Relaxed structures from a DFT study of a free-standing (211) film of 5 cation layers cut from antipolar orthorhombic (Pbca) HfO2; indexed on a 10.0 × 5.2 × 5.0 Å cell, with 4 H2O taken up on each face per 89 Å² cell

They can include metastable forms, forms that only their symmetry keeps from distorting, and reference structures, such as a clean host or a free molecule. Many lattices were held, and may come from another functional. Learned potentials proposed many of the starting structures, and made any amorphous part.

A film (16 H, 40 Hf and 88 O atoms), relaxed in r2SCAN+rVV10:
144
Lattice="7.2538 0 0 0.2457 12.3323 0 0 0 31.2" pbc="T T F"
H 7.348 8.264 7.02
H 2.372 5.49 7.156
H 4.295 10.994 7.34
O 1.452 5.358 7.429
H 1.046 6.28 7.379
O 0.645 7.902 7.722
O 5.159 10.75 7.685
H 6.957 3.629 7.79
H 5.152 9.209 7.975
H 4.592 3.056 8.091
H 1.757 9.019 8.144
O 6.264 3.266 8.353
O 5.15 8.313 8.448
O 3.835 3.354 8.641
O 2.418 9.555 8.677
O 3.438 6.179 8.862
O 6.998 0.193 8.959
O 3.336 12.289 9.031
O 6.912 5.82 9.178
O 7.045 10.032 9.505
Hf 5.063 5.026 9.586
Hf 6.872 7.946 9.603
Hf 1.518 11.276 9.598
Hf 5.437 11.423 9.587
O 1.4 3.192 9.677
Hf 1.67 5.265 9.699
Hf 3.549 8.1 9.811
Hf 3.074 1.817 9.856
Hf 6.96 2.01 9.958
O 5.013 1.163 10.243
O 1.613 7.358 10.264
O 5.232 6.972 10.608
O 4.277 9.978 10.584
O 1.411 0.842 10.679
O 5.863 3.715 10.881
O 3.309 4.83 10.957
O 1.643 10.512 11.431
O 0.695 5.418 11.668
O 7.032 8.362 11.729
O 6.205 11.634 11.684
O 3.367 2.234 11.857
O 3.397 8.002 11.961
O 6.975 1.91 12.109
O 3.533 12.159 12.448
Hf 5.026 0.997 12.516
Hf 1.477 7.202 12.466
Hf 3.394 10.131 12.546
Hf 6.854 4.007 12.674
Hf 5.369 7.373 12.698
Hf 1.635 1.171 12.772
Hf 3.503 4.133 12.847
Hf 7.253 10.282 12.775
O 5.197 5.363 12.95
O 1.533 3.263 13.244
O 5.339 9.486 13.257
O 5.137 2.894 13.544
O 1.741 9.114 13.512
O 2.518 5.883 13.633
O 0.827 12.025 13.65
O 7.097 7.036 13.864
O 5.17 0.225 14.381
O 4.385 7.602 14.608
O 2.492 1.414 14.663
O 3.509 10.518 14.673
O 7.113 4.374 14.778
O 7.139 10.119 14.938
O 3.463 4.022 15.063
O 7.053 1.931 15.362
Hf 5.21 9.355 15.422
Hf 1.512 3.162 15.452
Hf 5.393 3.295 15.641
Hf 3.347 6.119 15.557
Hf 1.858 9.506 15.614
Hf 7.131 12.242 15.575
Hf 3.531 0.057 15.768
Hf 7.238 6.262 15.753
O 1.691 7.485 15.826
O 5.273 5.396 16.144
O 1.851 11.625 16.247
O 1.629 5.046 16.445
O 6.249 7.998 16.53
O 5.481 11.231 16.51
O 4.354 1.816 16.588
O 3.569 9.188 16.806
O 1.659 2.379 17.328
O 0.898 9.725 17.536
O 6.216 3.529 17.567
O 7.006 0.304 17.668
O 3.592 6.511 17.672
O 3.656 12.257 17.93
O 7.204 6.16 17.965
O 3.53 4.066 18.344
Hf 5.248 5.293 18.332
Hf 7.091 8.258 18.43
Hf 1.735 11.472 18.412
Hf 3.382 2.032 18.493
Hf 1.882 5.436 18.57
Hf 5.601 11.617 18.637
Hf 7.275 2.209 18.73
Hf 3.695 8.429 18.683
O 5.442 9.592 18.734
O 1.751 7.529 19.076
O 5.364 1.399 19.233
O 5.341 7.182 19.346
O 1.727 1.055 19.453
O 0.796 3.991 19.531
O 2.78 10.13 19.498
O 7.346 11.244 19.753
O 5.447 4.57 20.216
O 2.743 5.717 20.469
O 7.28 8.589 20.518
O 3.551 2.375 20.589
O 4.744 11.746 20.617
O 7.166 2.041 20.915
O 3.674 8.277 20.942
Hf 1.697 7.457 21.257
Hf 5.244 1.277 21.398
Hf 5.592 7.574 21.356
Hf 7.121 4.14 21.511
Hf 3.774 4.273 21.499
O 7.253 6.231 21.461
Hf 1.883 1.446 21.612
Hf 3.533 10.336 21.604
Hf 7.427 10.483 21.595
O 1.944 11.723 21.657
O 1.895 3.605 22.034
O 1.699 9.279 22.244
O 5.62 9.434 22.178
O 5.405 3.224 22.325
O 4.635 6.052 22.493
O 6.586 12.183 22.547
O 3.627 1.094 22.752
H 3.809 6.384 22.944
H 7.028 0.407 23.064
H 3.615 0.213 23.245
O 2.166 6.645 23.156
O 0.831 1.461 23.428
O 3.811 10.982 23.517
H 0.928 5.348 23.629
O 0.167 4.715 23.678
H 2.12 7.319 23.843
H 4.67 10.719 23.861
H 0.515 3.903 24.08
H 1.36 1.179 24.18

A film (16 H, 40 Hf and 88 O atoms), relaxed in r2SCAN+rVV10:
144
Lattice="7.2538 0 0 0.2457 12.3323 0 0 0 30.9" pbc="T T F"
H 7.336 8.269 7.003
H 2.353 5.49 7.13
H 4.281 10.995 7.318
O 1.434 5.362 7.408
H 1.032 6.286 7.359
O 0.633 7.906 7.704
O 5.146 10.751 7.663
H 6.945 3.643 7.769
H 5.138 9.213 7.954
H 4.579 3.065 8.064
H 1.745 9.023 8.126
O 6.252 3.276 8.33
O 5.136 8.317 8.429
O 3.821 3.36 8.614
O 2.405 9.56 8.659
O 3.423 6.185 8.841
O 6.985 0.198 8.935
O 3.323 12.293 9.009
O 6.898 5.828 9.159
O 7.032 10.036 9.484
Hf 5.048 5.034 9.564
Hf 6.858 7.951 9.584
Hf 1.505 11.28 9.578
Hf 5.424 11.426 9.565
O 1.387 3.199 9.654
Hf 1.656 5.273 9.678
Hf 3.06 1.823 9.828
Hf 3.536 8.106 9.794
Hf 6.947 2.017 9.931
O 5 1.168 10.217
O 1.6 7.365 10.247
O 5.219 6.977 10.59
O 4.265 9.982 10.565
O 1.399 0.848 10.653
O 5.848 3.721 10.857
O 3.295 4.836 10.934
O 1.631 10.513 11.41
O 0.682 5.426 11.648
O 7.018 8.367 11.71
O 6.191 11.637 11.659
O 3.353 2.24 11.828
O 3.385 8.008 11.946
O 6.962 1.916 12.082
O 3.519 12.164 12.426
Hf 5.013 1.004 12.483
Hf 1.464 7.21 12.45
Hf 3.381 10.134 12.53
Hf 6.841 4.013 12.649
Hf 1.622 1.179 12.744
Hf 5.356 7.379 12.682
Hf 3.491 4.138 12.823
Hf 7.239 10.283 12.755
O 5.184 5.368 12.928
O 1.52 3.271 13.218
O 5.325 9.491 13.241
O 5.124 2.899 13.516
O 1.73 9.12 13.497
O 2.508 5.888 13.611
O 0.813 12.031 13.621
O 7.084 7.047 13.85
O 5.157 0.227 14.346
O 2.481 1.423 14.631
O 4.375 7.605 14.594
O 7.099 4.387 14.75
O 3.497 10.516 14.66
O 7.128 10.121 14.918
O 3.451 4.027 15.038
O 7.041 1.939 15.327
Hf 1.498 3.174 15.423
Hf 5.198 9.353 15.413
Hf 3.33 6.119 15.536
Hf 7.115 12.249 15.53
Hf 5.382 3.308 15.614
Hf 1.847 9.505 15.606
Hf 3.52 0.066 15.729
Hf 7.225 6.269 15.742
O 1.681 7.487 15.808
O 5.257 5.41 16.125
O 1.834 11.632 16.208
O 1.615 5.05 16.426
O 6.241 8.011 16.536
O 5.472 11.239 16.479
O 4.355 1.819 16.555
O 3.558 9.185 16.801
O 1.659 2.353 17.278
O 6.232 3.551 17.517
O 0.88 9.74 17.538
O 7.003 0.302 17.63
O 3.576 6.513 17.658
O 7.204 6.169 17.944
O 3.642 12.257 17.882
O 3.514 4.073 18.304
Hf 5.248 5.305 18.318
Hf 1.711 11.504 18.348
Hf 3.375 2.044 18.457
Hf 7.074 8.256 18.452
Hf 1.866 5.459 18.573
Hf 5.593 11.635 18.592
Hf 7.275 2.221 18.673
Hf 3.713 8.371 18.673
O 5.424 9.613 18.738
O 1.743 7.569 19.088
O 5.363 1.437 19.168
O 5.353 7.176 19.345
O 1.722 1.05 19.416
O 0.832 3.955 19.478
O 2.794 10.151 19.459
O 7.342 11.295 19.754
O 5.423 4.474 20.144
O 2.745 5.72 20.447
O 7.257 8.669 20.545
O 4.683 11.855 20.52
O 3.529 2.365 20.568
O 7.172 2.045 20.855
O 3.668 8.26 20.904
O 7.288 6.179 21.12
Hf 5.267 1.318 21.336
Hf 1.654 7.472 21.297
Hf 3.512 10.346 21.341
Hf 7.123 4.163 21.438
Hf 3.762 4.275 21.451
Hf 5.633 7.652 21.461
Hf 1.867 1.463 21.579
Hf 7.422 10.533 21.586
O 1.976 11.744 21.677
O 1.862 3.596 22.047
O 5.436 9.691 22.054
O 1.775 9.364 22.209
O 5.413 3.222 22.291
O 4.669 5.982 22.414
O 6.583 12.241 22.516
O 3.659 1.096 22.712
H 3.861 6.331 22.895
H 7.032 0.456 23.043
O 2.281 6.596 23.097
O 6.856 7.642 23.16
O 0.929 1.352 23.427
O 7.343 4.939 23.54
H 1.006 5.301 23.509
H 3.64 0.872 23.643
H 6.816 5.765 23.616
H 2.016 7.158 23.833
H 6.712 8.364 23.778
H 0.722 2.164 23.897

A film (16 H, 40 Hf and 88 O atoms), relaxed in r2SCAN+rVV10:
144
Lattice="7.2538 0 0 0.2457 12.3323 0 0 0 31" pbc="T T F"
H 0.688 7.313 7.002
H 2.205 4.176 7.125
H 6.584 2.074 7.195
H 4.288 11.045 7.156
O 1.392 4.652 7.349
H 0.656 3.989 7.378
O 5.15 10.793 7.501
O 0.623 8.054 7.607
H 5.118 9.176 7.742
O 6.572 2.773 7.86
H 1.736 9.033 7.927
H 4.89 3.036 8.045
O 5.08 8.327 8.276
O 4.051 3.371 8.464
O 2.402 9.583 8.476
O 3.315 6.191 8.684
O 3.098 0.001 8.841
O 7.028 0.15 8.777
O 6.856 5.82 8.94
Hf 6.849 7.992 9.373
O 7.033 10.038 9.356
Hf 1.545 11.275 9.422
Hf 5.439 11.422 9.402
Hf 4.959 5.163 9.504
Hf 1.592 5.302 9.52
O 1.472 3.192 9.589
Hf 3.482 8.155 9.629
Hf 3.128 1.849 9.678
Hf 7.027 1.967 9.768
O 5.048 1.154 10.073
O 1.573 7.379 10.136
O 5.188 7.035 10.417
O 4.231 10.014 10.405
O 1.445 0.832 10.508
O 5.972 3.714 10.535
O 3.293 4.85 10.794
O 1.63 10.511 11.263
O 0.672 5.434 11.49
O 6.195 11.631 11.519
O 6.998 8.374 11.562
O 3.386 2.242 11.681
O 3.378 8.028 11.792
O 6.972 1.903 11.944
Hf 5.032 0.994 12.339
Hf 1.453 7.224 12.294
O 3.53 12.168 12.287
Hf 6.842 3.991 12.45
Hf 3.375 10.143 12.383
Hf 5.352 7.396 12.52
Hf 1.634 1.17 12.595
Hf 7.238 10.285 12.603
Hf 3.48 4.136 12.685
O 5.198 5.361 12.678
O 1.523 3.268 13.056
O 5.319 9.504 13.091
O 5.134 2.916 13.347
O 1.724 9.124 13.349
O 2.513 5.897 13.448
O 0.82 12.034 13.483
O 7.07 7.051 13.691
O 5.159 0.239 14.215
O 4.378 7.61 14.43
O 2.478 1.428 14.491
O 3.493 10.528 14.51
O 7.099 4.381 14.572
O 7.124 10.133 14.773
O 3.454 4.031 14.875
O 7.037 1.942 15.192
Hf 1.49 3.166 15.267
Hf 5.198 9.369 15.251
Hf 3.337 6.132 15.375
Hf 1.843 9.517 15.445
Hf 7.116 12.251 15.406
Hf 5.381 3.307 15.461
Hf 3.518 0.071 15.6
Hf 7.215 6.265 15.566
O 1.677 7.495 15.654
O 5.265 5.405 15.955
O 1.835 11.639 16.082
O 1.614 5.053 16.24
O 5.465 11.241 16.346
O 4.343 1.824 16.412
O 6.238 8.012 16.356
O 3.559 9.202 16.639
O 1.631 2.391 17.156
O 6.21 3.544 17.386
O 0.894 9.734 17.37
O 6.987 0.313 17.508
O 3.592 6.533 17.474
O 7.196 6.164 17.775
O 3.636 12.273 17.764
O 3.532 4.064 18.069
Hf 5.225 5.295 18.171
Hf 7.094 8.256 18.248
Hf 1.722 11.477 18.245
Hf 3.36 2.055 18.321
Hf 1.874 5.421 18.344
Hf 3.702 8.43 18.504
Hf 5.581 11.629 18.474
Hf 7.251 2.225 18.553
O 5.441 9.6 18.573
O 1.754 7.518 18.909
O 5.331 1.424 19.058
O 5.361 7.193 19.163
O 1.697 1.066 19.291
O 2.77 10.125 19.337
O 0.779 4.01 19.351
O 7.331 11.248 19.589
O 5.42 4.599 20.062
O 2.866 5.712 20.137
O 7.318 8.585 20.34
O 3.497 2.456 20.411
O 4.698 11.781 20.436
O 7.116 2.07 20.755
O 3.716 8.264 20.778
Hf 1.769 7.417 21.061
Hf 5.18 1.328 21.209
Hf 5.655 7.61 21.164
Hf 7.059 4.163 21.319
O 7.328 6.235 21.341
Hf 1.858 1.482 21.416
Hf 3.666 4.402 21.433
Hf 3.538 10.337 21.434
Hf 7.457 10.483 21.422
O 1.93 11.729 21.514
O 1.818 3.608 21.839
O 5.639 9.471 21.987
O 1.73 9.234 22.062
O 5.291 3.249 22.156
O 6.557 12.205 22.342
O 4.895 6.074 22.381
O 3.579 1.115 22.572
O 2.465 6.162 22.665
H 6.972 0.408 22.875
H 4.138 6.372 22.93
H 3.577 0.219 23.045
H 1.772 5.797 23.227
O 0.831 1.527 23.297
O 3.816 11.011 23.336
H 0.43 3.146 23.637
O 7.279 4.069 23.588
H 4.681 10.768 23.681
H 6.36 3.937 23.864
H 1.382 1.165 23.998

A film (16 H, 40 Hf and 88 O atoms), relaxed in r2SCAN+rVV10:
144
Lattice="7.2538 0 0 0.2457 12.3323 0 0 0 30.9" pbc="T T F"
H 7.364 8.245 6.998
H 0.957 5.533 7.1
H 6.602 2.109 7.329
H 4.302 11.037 7.312
H 0.543 4.087 7.545
O 1.304 4.719 7.498
O 0.639 7.961 7.749
O 5.16 10.773 7.658
H 5.11 9.208 7.93
O 6.556 2.781 8.018
H 1.697 9.015 8.112
H 4.915 3.045 8.233
O 5.098 8.328 8.425
O 2.385 9.573 8.63
O 4.089 3.377 8.683
O 7.025 0.145 8.93
O 3.319 6.203 8.854
O 3.35 12.321 8.996
O 6.829 5.822 9.144
O 7.027 10.034 9.518
Hf 6.841 7.979 9.566
Hf 1.543 11.272 9.582
Hf 5.437 11.42 9.57
O 1.471 3.196 9.711
Hf 4.951 5.155 9.679
Hf 1.604 5.288 9.666
Hf 3.131 1.851 9.813
Hf 3.482 8.15 9.782
Hf 7.028 1.969 9.915
O 5.05 1.148 10.23
O 1.559 7.387 10.264
O 5.174 7.053 10.591
O 4.227 10.01 10.561
O 1.445 0.836 10.653
O 5.982 3.709 10.704
O 3.277 4.858 10.963
O 1.626 10.508 11.421
O 0.674 5.439 11.646
O 6.999 8.369 11.727
O 6.19 11.625 11.674
O 3.381 2.246 11.822
O 3.361 8.025 11.948
O 6.974 1.898 12.096
O 3.527 12.166 12.441
Hf 5.028 0.999 12.479
Hf 1.449 7.218 12.452
Hf 3.369 10.139 12.543
Hf 6.843 3.993 12.602
Hf 1.634 1.173 12.74
Hf 5.344 7.394 12.691
Hf 3.476 4.134 12.844
O 5.195 5.359 12.831
Hf 7.234 10.28 12.763
O 1.521 3.272 13.207
O 5.313 9.498 13.252
O 5.131 2.916 13.497
O 1.721 9.122 13.514
O 2.507 5.896 13.616
O 0.821 12.031 13.628
O 7.066 7.052 13.858
O 5.158 0.239 14.355
O 2.482 1.435 14.632
O 4.372 7.603 14.597
O 7.097 4.393 14.727
O 3.491 10.521 14.671
O 7.121 10.127 14.928
O 3.453 4.033 15.035
O 7.039 1.944 15.332
Hf 1.488 3.177 15.419
Hf 5.192 9.358 15.421
Hf 3.32 6.126 15.544
Hf 7.113 12.252 15.533
Hf 5.388 3.312 15.608
Hf 1.84 9.51 15.615
Hf 3.518 0.074 15.731
Hf 7.219 6.267 15.74
O 1.673 7.49 15.816
O 5.254 5.412 16.121
O 1.832 11.639 16.215
O 1.61 5.05 16.425
O 6.234 8.013 16.541
O 5.467 11.244 16.484
O 4.353 1.828 16.556
O 3.553 9.184 16.805
O 1.656 2.361 17.278
O 6.232 3.557 17.512
O 0.873 9.747 17.544
O 6.999 0.308 17.634
O 3.573 6.516 17.661
O 7.201 6.172 17.946
O 3.639 12.265 17.885
O 3.51 4.079 18.308
Hf 5.246 5.31 18.319
Hf 1.707 11.511 18.352
Hf 3.372 2.05 18.457
Hf 7.068 8.259 18.454
Hf 1.861 5.463 18.573
Hf 5.589 11.641 18.595
Hf 7.272 2.228 18.675
Hf 3.712 8.375 18.677
O 5.421 9.618 18.741
O 1.739 7.574 19.088
O 5.36 1.445 19.169
O 5.35 7.179 19.348
O 1.717 1.057 19.418
O 0.826 3.963 19.481
O 2.792 10.156 19.461
O 7.338 11.301 19.759
O 5.421 4.481 20.145
O 2.738 5.726 20.447
O 4.678 11.862 20.522
O 3.525 2.369 20.57
O 7.253 8.673 20.551
O 7.168 2.052 20.858
O 3.666 8.266 20.907
O 7.282 6.19 21.135
Hf 5.263 1.325 21.338
Hf 1.654 7.478 21.292
Hf 3.508 10.353 21.343
Hf 7.119 4.169 21.443
Hf 3.756 4.279 21.45
Hf 5.628 7.658 21.472
Hf 1.862 1.469 21.582
Hf 7.418 10.538 21.59
O 1.972 11.75 21.68
O 1.857 3.603 22.048
O 5.431 9.701 22.055
O 1.771 9.367 22.21
O 5.408 3.229 22.293
O 4.653 5.986 22.416
O 6.579 12.247 22.519
O 3.655 1.103 22.715
H 3.848 6.336 22.9
H 7.028 0.463 23.046
O 2.262 6.609 23.101
O 6.814 7.651 23.19
O 0.925 1.36 23.43
O 7.336 4.944 23.545
H 0.992 5.325 23.511
H 3.637 0.881 23.646
H 6.793 5.759 23.629
H 1.995 7.181 23.829
H 6.643 8.369 23.806
H 0.721 2.171 23.902

A film (16 H, 40 Hf and 88 O atoms), relaxed in r2SCAN+rVV10:
144
Lattice="7.2538 0 0 0.2457 12.3323 0 0 0 30.6" pbc="T T F"
H 6.731 2.241 7.043
H 0.749 7.251 6.979
H 2.079 1.049 7.068
H 1.941 3.677 7.241
H 5.087 8.542 7.234
O 1.389 4.484 7.33
H 0.483 4.093 7.364
O 0.547 8.063 7.452
O 1.912 1.77 7.681
O 6.466 2.813 7.771
H 1.697 8.959 7.833
H 4.878 3.09 7.972
O 5.07 8.321 8.166
O 2.392 9.508 8.36
O 4.073 3.44 8.455
O 3.315 6.196 8.585
O 6.955 0.054 8.666
O 6.867 5.823 8.83
O 3.54 12.053 8.821
O 6.999 10.005 9.199
Hf 6.862 7.954 9.299
Hf 1.554 11.215 9.289
Hf 3.097 1.765 9.398
Hf 4.968 5.146 9.427
Hf 1.605 5.256 9.435
Hf 3.461 8.1 9.543
Hf 5.462 11.4 9.533
Hf 7.072 1.944 9.58
O 1.443 3.234 9.736
O 5.058 1.157 9.966
O 1.557 7.373 10.023
O 1.474 0.751 10.322
O 5.199 7.055 10.311
O 5.987 3.697 10.426
O 4.292 9.893 10.358
O 3.303 4.941 10.73
O 1.633 10.452 11.121
O 0.645 5.462 11.397
O 6.178 11.598 11.415
O 3.373 2.244 11.523
O 7.007 8.366 11.463
O 3.365 7.978 11.712
O 6.986 1.849 11.785
O 3.548 12.137 12.138
Hf 5.012 1.051 12.19
Hf 1.453 7.196 12.208
Hf 6.862 3.961 12.301
Hf 3.381 10.114 12.288
Hf 1.657 1.167 12.417
Hf 5.353 7.373 12.425
Hf 7.262 10.24 12.527
Hf 3.48 4.113 12.555
O 5.214 5.345 12.567
O 1.524 3.254 12.928
O 5.33 9.49 12.997
O 5.151 2.907 13.21
O 1.727 9.115 13.25
O 0.842 12.009 13.327
O 2.495 5.866 13.365
O 7.068 7.067 13.607
O 5.171 0.237 14.06
O 2.492 1.413 14.326
O 4.375 7.591 14.329
O 7.113 4.381 14.446
O 3.504 10.505 14.402
O 7.14 10.113 14.665
O 3.472 4.011 14.753
O 7.051 1.935 15.05
Hf 1.504 3.162 15.131
Hf 5.207 9.342 15.158
Hf 7.128 12.247 15.24
Hf 5.407 3.305 15.328
Hf 3.333 6.105 15.271
Hf 3.533 0.069 15.441
Hf 1.858 9.496 15.359
Hf 7.236 6.248 15.468
O 1.689 7.476 15.549
O 5.269 5.399 15.846
O 1.846 11.63 15.935
O 1.627 5.029 16.153
O 5.482 11.239 16.197
O 4.365 1.819 16.27
O 6.247 7.997 16.272
O 3.569 9.175 16.539
O 1.672 2.343 16.991
O 6.245 3.545 17.234
O 7.013 0.296 17.349
O 0.89 9.734 17.273
O 3.589 6.504 17.389
O 3.656 12.253 17.603
O 7.216 6.157 17.671
O 3.526 4.066 18.031
Hf 5.26 5.297 18.044
Hf 1.723 11.503 18.072
Hf 3.387 2.038 18.174
Hf 7.084 8.244 18.181
Hf 1.878 5.449 18.299
Hf 5.604 11.63 18.311
Hf 7.287 2.214 18.391
Hf 3.728 8.36 18.409
O 5.438 9.607 18.46
O 1.754 7.561 18.815
O 5.375 1.433 18.887
O 1.733 1.045 19.136
O 5.367 7.167 19.076
O 0.842 3.948 19.202
O 2.808 10.145 19.184
O 7.353 11.291 19.478
O 5.436 4.468 19.869
O 2.755 5.713 20.173
O 4.694 11.85 20.241
O 3.541 2.357 20.288
O 7.267 8.66 20.276
O 7.183 2.038 20.576
O 3.682 8.254 20.634
O 7.298 6.176 20.86
Hf 1.668 7.466 21.02
Hf 5.279 1.311 21.056
Hf 3.523 10.343 21.066
Hf 7.135 4.155 21.164
Hf 3.772 4.265 21.173
Hf 5.644 7.646 21.199
Hf 1.878 1.458 21.3
Hf 7.432 10.528 21.31
O 1.986 11.739 21.4
O 1.873 3.589 21.769
O 5.446 9.69 21.778
O 1.785 9.358 21.933
O 5.424 3.215 22.014
O 4.671 5.972 22.143
O 6.594 12.236 22.239
O 3.67 1.089 22.433
H 3.865 6.321 22.626
H 7.043 0.452 22.766
O 2.278 6.595 22.826
O 6.835 7.64 22.913
O 0.94 1.348 23.148
H 1.006 5.311 23.236
O 0.098 4.927 23.269
H 3.652 0.867 23.364
H 6.805 5.738 23.355
H 6.671 8.361 23.527
H 0.736 2.159 23.621
H 2.013 7.164 23.557

A film (16 H, 40 Hf and 88 O atoms), relaxed in r2SCAN+rVV10:
144
Lattice="7.2538 0 0 0.2457 12.3323 0 0 0 30.7" pbc="T T F"
H 0.749 7.262 6.985
H 2.048 1.067 7.088
H 6.716 2.262 7.051
H 5.086 8.552 7.239
H 1.917 3.667 7.26
O 1.384 4.489 7.34
H 0.47 4.12 7.372
O 0.545 8.074 7.456
O 1.89 1.786 7.706
O 6.452 2.828 7.784
H 1.695 8.971 7.838
H 4.87 3.098 7.986
O 5.068 8.33 8.17
O 2.39 9.519 8.365
O 4.063 3.448 8.468
O 3.314 6.205 8.592
O 6.952 0.066 8.67
O 6.865 5.832 8.836
O 3.536 12.068 8.826
O 6.996 10.017 9.204
Hf 6.86 7.965 9.303
Hf 1.55 11.228 9.293
Hf 3.094 1.776 9.415
Hf 4.966 5.154 9.434
Hf 1.603 5.265 9.443
Hf 3.459 8.109 9.546
Hf 5.46 11.414 9.539
Hf 7.071 1.956 9.587
O 1.439 3.246 9.754
O 5.057 1.168 9.975
O 1.555 7.383 10.027
O 1.469 0.76 10.333
O 5.197 7.064 10.314
O 5.984 3.707 10.435
O 4.29 9.905 10.36
O 3.302 4.954 10.739
O 1.631 10.464 11.124
O 0.642 5.471 11.403
O 6.176 11.61 11.421
O 3.373 2.254 11.535
O 7.006 8.376 11.467
O 3.363 7.989 11.715
O 6.984 1.86 11.794
O 3.548 12.149 12.142
Hf 5.012 1.059 12.205
Hf 1.451 7.205 12.21
Hf 6.861 3.97 12.309
Hf 3.379 10.126 12.287
Hf 1.654 1.175 12.429
Hf 5.351 7.382 12.426
Hf 7.261 10.255 12.53
Hf 3.477 4.124 12.566
O 5.213 5.354 12.575
O 1.522 3.262 12.938
O 5.329 9.501 12.997
O 5.15 2.917 13.223
O 1.724 9.125 13.249
O 0.841 12.019 13.338
O 2.491 5.875 13.372
O 7.067 7.073 13.606
O 5.17 0.25 14.077
O 2.488 1.42 14.341
O 4.369 7.605 14.327
O 3.501 10.522 14.398
O 7.114 4.383 14.458
O 7.137 10.127 14.666
O 3.469 4.022 14.763
O 7.049 1.943 15.07
Hf 1.504 3.166 15.144
Hf 5.205 9.36 15.149
Hf 5.402 3.307 15.341
Hf 3.336 6.121 15.277
Hf 1.856 9.514 15.349
Hf 7.129 12.255 15.267
Hf 3.53 0.076 15.463
Hf 7.235 6.254 15.464
O 1.685 7.489 15.554
O 5.271 5.4 15.849
O 1.847 11.639 15.955
O 1.627 5.04 16.158
O 6.242 7.999 16.247
O 5.478 11.245 16.209
O 4.348 1.832 16.286
O 3.567 9.195 16.525
O 1.658 2.379 17.023
O 6.215 3.538 17.269
O 0.896 9.735 17.253
O 7.001 0.312 17.369
O 3.594 6.516 17.387
O 3.655 12.266 17.629
O 7.204 6.161 17.676
O 3.529 4.073 18.047
Hf 5.247 5.296 18.043
Hf 7.092 8.26 18.136
Hf 1.736 11.488 18.122
Hf 3.375 2.04 18.197
Hf 1.885 5.441 18.279
Hf 5.598 11.626 18.336
Hf 7.274 2.209 18.424
Hf 3.697 8.438 18.399
O 5.444 9.6 18.439
O 1.754 7.531 18.786
O 5.349 1.408 18.927
O 5.343 7.191 19.051
O 1.728 1.063 19.159
O 0.802 3.996 19.233
O 2.778 10.138 19.207
O 7.341 11.262 19.462
O 5.435 4.581 19.93
O 2.755 5.719 20.193
O 7.281 8.603 20.221
O 3.539 2.4 20.304
O 4.741 11.755 20.317
O 7.153 2.055 20.585
O 3.678 8.281 20.656
Hf 1.698 7.467 20.96
Hf 5.244 1.278 21.091
O 7.254 6.241 21.137
Hf 5.6 7.586 21.053
Hf 7.134 4.13 21.204
Hf 3.767 4.269 21.22
Hf 1.879 1.443 21.349
Hf 3.534 10.348 21.321
Hf 7.427 10.495 21.3
O 1.939 11.731 21.366
O 1.87 3.614 21.784
O 1.699 9.287 21.947
O 5.628 9.437 21.885
O 5.413 3.242 22.04
O 6.57 12.185 22.247
O 4.675 6.062 22.262
O 3.647 1.11 22.445
H 3.835 6.397 22.681
H 6.992 0.404 22.795
O 2.154 6.661 22.867
H 3.609 0.262 22.98
O 0.853 1.38 23.116
O 3.823 10.979 23.222
H 0.815 5.443 23.346
O 7.334 4.778 23.374
H 2.143 7.359 23.533
H 6.52 5.253 23.599
H 4.685 10.728 23.565
H 0.781 2.125 23.715
